Relaxed crystal structures

ZrNI (Pmmn), relaxed in HSE06+D3:
{"group": "Pmmn", "origin": 1, "cell": {"a": 4.054, "b": 3.706, "c": 9.226}, "sites": [["Zr", "2b", 0, 0.5, 0.0927], ["N", "2a", 0, 0, 0.9751], ["I", "2a", 0, 0, 0.3397]]}

HfAsI (Pmmn), relaxed in HSE06+D3:
{"group": "Pmmn", "origin": 1, "cell": {"a": 5.251, "b": 3.855, "c": 8.183}, "sites": [["Hf", "2b", 0, 0.5, 0.106], ["As", "2a", 0, 0, 0.8818], ["I", "2a", 0, 0, 0.3713]]}

TiNBr (Pmmn), relaxed in HSE06+D3:
{"group": "Pmmn", "origin": 1, "cell": {"a": 3.878, "b": 3.314, "c": 8.151}, "sites": [["Ti", "2b", 0, 0.5, 0.0919], ["N", "2a", 0, 0, 0.9579], ["Br", "2a", 0, 0, 0.3331]]}

TiNI (Pmmn), relaxed in HSE06+D3:
{"group": "Pmmn", "origin": 1, "cell": {"a": 3.882, "b": 3.476, "c": 8.746}, "sites": [["Ti", "2b", 0, 0.5, 0.0804], ["N", "2a", 0, 0, 0.9646], ["I", "2a", 0, 0, 0.3273]]}
